Relaxed crystal structures

GaPb2Sb (I-42d), relaxed in r2SCAN+rVV10:
{"group": "I-42d", "cell": {"a": 6.503, "c": 13.185}, "sites": [["Ga", "4a", 0, 0, 0], ["Pb", "8d", 0.2188, 0.25, 0.125], ["Sb", "4b", 0, 0, 0.5]]}

GaPb2Sb (I-42d), relaxed in PBEsol:
{"group": "I-42d", "cell": {"a": 6.511, "c": 13.214}, "sites": [["Ga", "4a", 0, 0, 0], ["Pb", "8d", 0.2204, 0.25, 0.125], ["Sb", "4b", 0, 0, 0.5]]}
